Relaxed surfaces of CdAs2O6 (P-31m)

Miller indices refer to the conventional cell with roughly a = 4.8 Å, c = 4.9 Å. A slab's termination, or an adsorbate's site, needn't be the most stable one. Unless it was free, the lattice is the bulk crystal's, which may come from another functional.

A (10-11) slab (8 As, 4 Cd and 24 O atoms), relaxed in r2SCAN:
36
Lattice="4.8454 0 0 2.4227 6.4539 0 0 0 26.0667" pbc="T T F"
O 3.903 0.125 7.228
O 2.899 2.59 7.24
As 2.52 1.095 7.91
O 3.968 5.932 7.869
Cd 4.67 3.679 8.209
O 0.886 1.647 8.541
As 0.019 0.023 8.724
O 1.83 4.774 9.122
O 3.366 0.926 9.449
O 3.941 3.747 10.356
O 3.077 6.308 10.446
As 2.427 4.652 10.856
O 1.521 3.083 11.162
Cd 2.394 0.961 11.516
O 5.77 5.318 11.674
As 4.856 3.75 11.951
O 4.248 2.071 12.378
O 3.346 4.658 12.457
O 1.5 1.062 13.609
O 5.443 3.649 13.688
As 4.835 1.971 14.115
O 3.921 0.402 14.393
Cd 2.451 4.759 14.55
O 3.325 2.637 14.904
As 2.418 1.068 15.21
O 4.191 5.866 15.62
O 0.905 1.974 15.711
O 6.325 4.794 16.617
O 3.015 0.946 16.945
As 4.827 5.697 17.343
O 3.96 4.073 17.525
Cd 5.02 2.041 17.857
As 2.326 4.625 18.157
O 3.3 6.242 18.198
O 1.946 3.13 18.826
O 5.788 5.595 18.839

A (10-12) slab (10 As, 5 Cd and 30 O atoms), relaxed in r2SCAN:
45
Lattice="4.8454 0 0 0 9.72 0 0 0 24.6131" pbc="T T F"
O 2.92 3.894 7.143
O 1.929 0.991 7.152
As 2.111 2.604 7.845
O 3.943 9.094 7.877
Cd 2.5 5.816 8.177
O 1.533 8.132 8.344
O 0.676 3.203 8.399
As 2.463 0.002 8.663
O 3.002 1.775 9.135
O 4.277 6.742 9.18
As 0.01 8.518 9.326
O 0.938 0.325 9.645
O 1.51 5.419 10.09
O 3.342 9.13 10.189
Cd 4.845 2.365 10.29
O 3.91 4.558 10.593
As 4.838 6.129 10.834
O 0.616 7.819 10.947
O 1.812 3.186 11.447
As 2.424 4.917 11.596
O 3.333 6.504 11.824
O 3.937 1.808 12.264
O 0.908 5.613 12.349
Cd 2.423 8.571 12.307
O 1.512 0.917 12.789
As 2.421 2.504 13.017
O 3.033 4.235 13.166
O 4.229 9.323 13.666
As 0.007 1.293 13.779
O 0.935 2.863 14.02
Cd 0.001 5.056 14.323
O 1.503 8.011 14.424
O 3.336 2.002 14.523
O 3.907 7.096 14.968
As 4.835 8.623 15.287
O 0.568 0.68 15.433
O 1.843 5.646 15.478
As 2.382 7.419 15.95
O 4.17 4.218 16.214
O 3.313 9.009 16.269
Cd 2.345 1.605 16.436
O 0.903 8.047 16.737
As 2.735 4.817 16.768
O 1.925 3.527 17.47
O 2.916 6.43 17.461

A (0001) slab (12 As, 6 Cd and 36 O atoms), relaxed in r2SCAN:
54
Lattice="4.8454 0 0 0 8.3924 0 0 0 29.0906" pbc="T T F"
Cd 0 0 7.779
O 1.958 0 8.499
O 3.884 1.677 8.556
O 1.483 2.586 8.601
O 1.483 5.806 8.601
O 3.884 6.715 8.556
O 4.246 4.196 8.653
As 2.407 1.448 9.627
As 0.017 2.843 9.619
As 0.017 5.55 9.619
As 2.407 6.944 9.627
O 3.048 0 10.571
O 0.879 1.522 10.629
O 0.879 6.871 10.629
O 3.343 2.603 10.666
O 0.63 4.196 10.708
O 3.343 5.789 10.666
Cd 4.821 0 12.102
Cd 2.45 4.196 12.091
O 1.823 0 13.516
O 3.934 1.579 13.522
O 1.513 2.621 13.523
O 4.243 4.196 13.529
O 1.513 5.771 13.523
O 3.934 6.813 13.522
As 2.42 1.399 14.543
As 0.002 2.797 14.548
As 0.002 5.595 14.548
As 2.42 6.994 14.543
O 3.025 0 15.561
O 0.91 1.575 15.567
O 3.334 2.617 15.568
O 0.599 4.196 15.575
O 3.334 5.775 15.568
O 0.91 6.818 15.567
Cd 4.819 0 17
Cd 2.447 4.196 16.989
O 1.793 0 18.383
O 3.925 1.593 18.425
O 3.925 6.8 18.425
O 1.544 2.675 18.462
O 4.22 4.196 18.52
O 1.544 5.718 18.462
As 2.405 1.353 19.471
As 0.016 2.748 19.464
As 0.016 5.644 19.464
As 2.405 7.039 19.471
O 3.022 0 20.437
O 0.94 1.61 20.49
O 3.384 2.519 20.534
O 3.384 5.873 20.534
O 0.94 6.782 20.49
O 0.464 4.196 20.592
Cd 2.423 4.196 21.312

A (2-1-12) slab (12 As, 6 Cd and 36 O atoms), relaxed in r2SCAN:
54
Lattice="6.8936 0 0 0 8.3924 0 0 0 25.2905" pbc="T T F"
O 6.699 0 7.318
O 1.708 1.72 7.963
O 1.708 6.673 7.963
Cd 3.179 0 8.369
As 0.157 1.327 8.492
As 0.157 7.065 8.492
O 5.217 1.599 8.604
O 5.217 6.794 8.604
O 4.854 4.196 8.859
O 0.37 0 9.697
O 0.106 2.695 9.697
O 0.106 5.697 9.697
As 5.179 2.824 9.969
As 5.179 5.569 9.969
Cd 1.772 4.196 10.085
O 3.386 2.596 10.356
O 3.386 5.797 10.356
O 3.203 0 10.62
O 5.46 4.196 11.16
O 5.287 1.593 11.358
O 5.287 6.799 11.358
As 3.517 1.408 11.759
As 3.517 6.984 11.759
Cd 6.886 0 11.929
O 1.732 1.568 12.167
O 1.732 6.825 12.167
O 1.498 4.196 12.395
O 3.858 0 12.896
O 3.624 2.628 13.124
O 3.624 5.764 13.124
Cd 5.363 4.196 13.361
As 1.839 2.788 13.532
As 1.839 5.604 13.532
O 0.068 2.603 13.933
O 0.068 5.79 13.933
O 6.789 0 14.13
O 2.152 4.196 14.671
O 1.969 1.601 14.934
O 1.969 6.792 14.934
Cd 3.584 0 15.205
As 0.176 1.372 15.322
As 0.176 7.02 15.322
O 5.249 1.501 15.593
O 4.986 4.196 15.593
O 5.249 6.892 15.593
O 0.501 0 16.431
O 0.138 2.598 16.687
O 0.138 5.795 16.687
As 5.198 2.869 16.798
As 5.198 5.524 16.798
Cd 2.176 4.196 16.921
O 3.647 2.477 17.328
O 3.647 5.916 17.328
O 5.549 4.196 17.973
